Relaxed surfaces of CaAlSiN3 (Cc)

Miller indices refer to the conventional cell with roughly a = 9.8 Å, b = 5.7 Å, c = 5.1 Å, beta = 90.5°. A slab's termination, or an adsorbate's site, needn't be the most stable one. Unless it was free, the lattice is the bulk crystal's, which may come from another functional.

A (110) slab (6 Al, 6 Ca, 18 N and 6 Si atoms), relaxed in r2SCAN with the first 12 atoms held:
36
Lattice="5.041 0 0 0.0098 5.6769 0 0 0 28.1761" pbc="T T F"
N 4.478 1.392 12.41
Al 2.648 0.996 12.509
Ca 5.011 4.734 12.622
N 2.454 4.876 12.971
N 1.958 2.177 13.778
Al 0.127 1.891 14.07
Si 2.626 3.701 14.228
N 4.348 3.511 14.606
N 4.965 0.585 15.387
Ca 2.481 0.814 15.686
N 1.828 4.161 15.739
Si 0.105 4.583 15.767
Ca 5.04 1.856 7.54
N 4.541 4.127 7.494
Al 2.82 3.859 7.85
N 2.319 2.157 8.171
N 1.971 5.082 8.899
Al 0.137 4.732 9.106
Si 2.617 0.936 9.32
N 4.359 0.753 9.655
N 4.996 3.505 10.575
Si 0.11 1.798 10.839
Ca 2.471 3.685 10.774
N 1.827 1.35 10.873
Ca 4.976 1.901 17.313
N 4.485 4.245 17.349
Al 2.641 3.834 17.429
N 2.443 2.007 17.821
N 1.99 4.997 18.794
Al 0.133 4.743 19.003
Si 2.615 0.915 19.138
N 4.359 0.719 19.516
Si 0.272 1.887 20.283
N 4.852 3.475 20.357
N 1.862 1.508 20.598
Ca 2.509 3.812 20.781

A (010) slab (8 Al, 8 Ca, 24 N and 8 Si atoms), relaxed in r2SCAN:
48
Lattice="5.041 0 0 0.0196 9.8492 0 0 0 25.0089" pbc="T T F"
N 1.829 7.811 7.536
N 1.972 2.112 7.624
Ca 0.044 4.943 7.853
Al 0.335 1.692 8.131
Si 0.366 8.194 8.143
N 2.401 4.874 8.443
Ca 2.665 9.838 8.411
N 5.016 9.801 8.439
Al 2.611 6.653 8.735
Si 2.591 3.224 8.756
N 4.447 7.02 8.863
N 4.336 2.914 9.004
N 1.783 2.832 10.329
N 1.914 7.07 10.454
Si 0.088 3.24 10.586
Al 0.108 6.626 10.605
Ca 5.03 9.84 10.927
N 4.959 4.866 11.097
N 2.464 9.788 11.192
Ca 2.474 4.914 11.373
Al 2.617 1.743 11.597
Si 2.602 8.123 11.613
N 4.436 2.149 11.717
N 4.313 7.749 11.854
N 1.793 7.749 13.155
N 1.915 2.149 13.292
Al 0.096 1.743 13.412
Si 0.082 8.123 13.396
Ca 4.994 4.914 13.636
N 4.985 9.788 13.817
N 2.439 4.866 13.912
Ca 2.51 9.84 14.082
Si 2.608 3.24 14.422
Al 2.628 6.626 14.404
N 4.435 7.07 14.555
N 4.304 2.832 14.68
N 1.816 2.914 16.005
N 1.927 7.02 16.145
Si 0.07 3.224 16.253
Al 0.09 6.653 16.274
N 4.922 4.874 16.566
Ca 0.145 9.838 16.597
N 2.496 9.801 16.57
Al 2.856 1.692 16.878
Si 2.887 8.194 16.865
Ca 2.564 4.943 17.156
N 4.492 2.112 17.385
N 4.349 7.811 17.473

A (100) slab (6 Al, 6 Ca, 18 N and 6 Si atoms), relaxed in r2SCAN with the first 12 atoms held:
36
Lattice="5.041 0 0 0 5.648 0 0 0 28.0556" pbc="T T F"
Ca 5.001 1.058 12.435
Ca 2.481 4.59 12.435
N 2.445 1.432 12.485
N 4.965 4.216 12.485
Si 2.616 1.937 14.13
Si 0.095 3.711 14.13
N 4.339 2.17 14.482
N 1.818 3.478 14.482
N 1.948 0.789 15.228
N 4.469 4.859 15.228
Al 0.118 0.9 15.621
Al 2.638 4.748 15.621
Ca 2.414 1.643 7.384
Ca 4.935 4.005 7.384
N 4.936 1.506 7.58
N 2.415 4.142 7.58
Si 0.097 0.921 9.179
Si 2.618 4.727 9.179
N 1.841 0.658 9.532
N 4.362 4.99 9.532
N 4.505 2.009 10.386
N 1.985 3.639 10.386
Al 2.658 1.927 10.656
Al 0.137 3.721 10.656
Ca 2.503 1.766 17.251
Ca 5.024 3.882 17.251
N 4.996 1.38 17.454
N 2.475 4.268 17.454
Si 0.155 0.875 19.087
Si 2.676 4.773 19.087
N 1.887 0.668 19.424
N 4.407 4.98 19.424
N 4.52 2.024 20.201
N 2 3.624 20.201
Al 2.737 1.99 20.342
Al 0.217 3.658 20.342

A (001) slab (12 Al, 12 Ca, 36 N and 12 Si atoms), relaxed in r2SCAN with the first 36 atoms held:
72
Lattice="5.6769 0 0 -0.0576 9.7991 0 0 0 30.143" pbc="T T F"
N 4.901 4.453 12.551
N 2.034 9.353 12.551
N 4.211 1.75 12.683
N 1.343 6.649 12.683
Ca 0.868 1.538 13.21
N 2.15 3.673 13.174
Ca 3.677 6.438 13.21
N 4.96 8.572 13.174
Si 3.829 3.293 13.348
Si 0.961 8.193 13.348
Al 3.71 0.09 13.373
Al 0.843 4.99 13.373
N 4.247 3.322 15.071
N 1.38 8.222 15.071
N 3.422 0.384 15.203
N 0.554 5.284 15.203
N 0.721 1.191 15.694
Ca 1.916 3.376 15.73
N 3.531 6.091 15.694
Ca 4.726 8.276 15.73
Al 4.601 1.654 15.894
Si 4.706 4.834 15.869
Al 1.734 6.554 15.894
Si 1.839 9.733 15.869
N 4.893 4.458 17.592
N 2.026 9.358 17.592
N 4.202 1.755 17.724
N 1.335 6.654 17.724
N 2.141 3.678 18.215
N 4.951 8.577 18.215
Ca 0.859 1.543 18.251
Ca 3.669 6.443 18.251
Al 3.702 0.095 18.414
Si 3.82 3.298 18.389
Al 0.834 4.995 18.414
Si 0.953 8.198 18.389
Ca 3.476 7.483 6.881
N 2.191 9.309 7.528
N 4.333 1.849 7.635
N 1.418 6.674 7.561
Ca 0.909 1.427 7.774
N 5.071 8.725 8.091
Si 1.042 8.23 8.23
Al 3.781 0.193 8.272
N 2.063 3.58 8.261
Si 3.602 3.015 8.5
Al 1.272 5.187 8.474
N 1.356 8.237 10.04
N 3.433 0.41 10.148
N 4.215 3.341 10.074
N 0.541 5.313 10.165
Ca 4.653 8.157 10.45
N 0.747 1.22 10.699
Ca 1.807 3.345 10.74
Al 4.634 1.623 10.846
Si 4.674 4.871 10.814
N 3.492 6.077 10.76
Si 1.837 9.74 10.798
Al 1.738 6.603 10.857
N 4.179 3.318 20.021
N 1.504 8.21 20.169
N 0.544 5.365 20.314
N 3.617 0.391 20.499
Si 1.994 0.028 20.693
N 0.804 1.146 20.72
Al 1.909 6.46 20.722
Ca 4.788 8.152 20.823
Si 4.785 4.607 21.04
N 3.6 5.971 20.975
Al 4.855 1.987 21.103
Ca 1.842 3.411 21.234
N 5.306 3.463 22.227
